Relaxed crystal structures

Au3NbTe4 (P-43m), relaxed in r2SCAN+rVV10:
{"group": "P-43m", "cell": {"a": 6.208}, "sites": [["Nb", "1a", 0, 0, 0], ["Au", "3d", 0.5, 0, 0], ["Te", "4e", 0.2538, 0.2538, 0.2538]]}

Cu3VTe2S2 (Cmm2), relaxed in r2SCAN+rVV10:
{"group": "Cmm2", "cell": {"a": 7.761, "b": 8.115, "c": 5.564}, "sites": [["V", "2a", 0, 0, 0], ["Cu", "2a", 0, 0, 0.5177], ["Cu", "4c", 0.25, 0.25, 0.9803], ["Te", "4d", 0.2698, 0, 0.2614], ["S", "4e", 0, 0.2219, 0.7702]]}

ZnGa3As3Te (R3m), relaxed in r2SCAN+rVV10:
{"group": "R3m", "cell": {"a": 8.162, "c": 9.923}, "sites": [["Zn", "3a", 0, 0, 0.988], ["Te", "3a", 0, 0, 0.2523], ["Ga", "9b", 0.1771, 0.8229, 0.3422], ["As", "9b", 0.8347, 0.1653, 0.9223]]}

CdGa3As3Te (P63mc), relaxed in r2SCAN:
{"group": "P6_3mc", "cell": {"a": 8.369, "c": 6.787}, "sites": [["Cd", "2b", "1/3", "2/3", 0.968], ["Te", "2b", "1/3", "2/3", 0.3892], ["Ga", "6c", 0.8508, 0.1492, -0.0032], ["As", "6c", 0.8394, 0.1606, 0.3581]]}

ZnInGa2As3Te (Cmc21), relaxed in r2SCAN:
{"group": "Cmc2_1", "cell": {"a": 8.329, "b": 14.391, "c": 6.831}, "sites": [["Zn", "4a", 0, 0.3341, 0.972], ["Te", "4a", 0, 0.3391, 0.3693], ["In", "4a", 0, 0.8478, 0.0093], ["Ga", "8b", 0.2325, 0.075, 0.0072], ["As", "4a", 0, 0.8338, 0.3928], ["As", "8b", 0.2611, 0.0798, 0.3652]]}

ZnInGa2As3Te (Cmc21), relaxed in r2SCAN+rVV10:
{"group": "Cmc2_1", "cell": {"a": 8.289, "b": 14.322, "c": 6.803}, "sites": [["Zn", "4a", 0, 0.334, 0.972], ["Te", "4a", 0, 0.339, 0.3683], ["In", "4a", 0, 0.8478, 0.0089], ["Ga", "8b", 0.2328, 0.0751, 0.0067], ["As", "4a", 0, 0.8337, 0.3924], ["As", "8b", 0.2615, 0.0799, 0.3645]]}

ZnInGa2As3Te (Pmn21), relaxed in r2SCAN+rVV10:
{"group": "Pmn2_1", "cell": {"a": 4.124, "b": 16.655, "c": 5.861}, "sites": [["Zn", "2a", 0, 0.0737, 0.99], ["Te", "2a", 0, 0.9356, 0.7649], ["Ga", "2a", 0, 0.8029, 0.0201], ["As", "2a", 0, 0.1917, 0.7511], ["Ga", "2a", 0, 0.3073, 0.0096], ["As", "2a", 0, 0.6928, 0.7445], ["In", "2a", 0, 0.5659, 1.0129], ["As", "2a", 0, 0.4307, 0.7839]]}

ZnInGa2As3Te (Pmn21), relaxed in r2SCAN+rVV10:
{"group": "Pmn2_1", "cell": {"a": 4.108, "b": 14.445, "c": 6.787}, "sites": [["Zn", "2a", 0, 0.0537, 0.994], ["Te", "2a", 0, 0.0449, 0.3807], ["Ga", "2a", 0, 0.2176, 0.519], ["As", "2a", 0, 0.212, 0.881], ["Ga", "2a", 0, 0.7127, 0.5078], ["As", "2a", 0, 0.714, 0.8752], ["In", "2a", 0, 0.543, 1.0119], ["As", "2a", 0, 0.5523, 0.3961]]}

ZnInGa2As3Te (Pc), relaxed in r2SCAN+rVV10:
{"group": "Pc", "cell": {"a": 7.161, "b": 16.651, "c": 7.166, "beta": 109.56}, "sites": [["Zn", "2a", 0.005, 0.0746, 0.995], ["Zn", "2a", 0.5035, 0.0702, 0.4942], ["Te", "2a", 0.1172, 0.0637, 0.3818], ["Te", "2a", 0.6172, 0.0674, 0.8809], ["Ga", "2a", 0.9872, 0.1958, 0.5096], ["Ga", "2a", 0.4894, 0.1994, 0.0117], ["As", "2a", 0.6252, 0.1868, 0.3738], ["As", "2a", 0.1222, 0.1932, 0.8757], ["Ga", "2a", 0.995, 0.31, 0.0054], ["In", "2a", 0.4945, 0.314, 0.5057], ["As", "2a", 0.1073, 0.3092, 0.3678], ["As", "2a", 0.6288, 0.3156, 0.8955], ["In", "2a", 0.9928, 0.4394, 0.506], ["Ga", "2a", 0.4928, 0.4357, 0.0057], ["As", "2a", 0.6043, 0.4458, 0.3687], ["As", "2a", 0.1291, 0.4296, 0.8939]]}
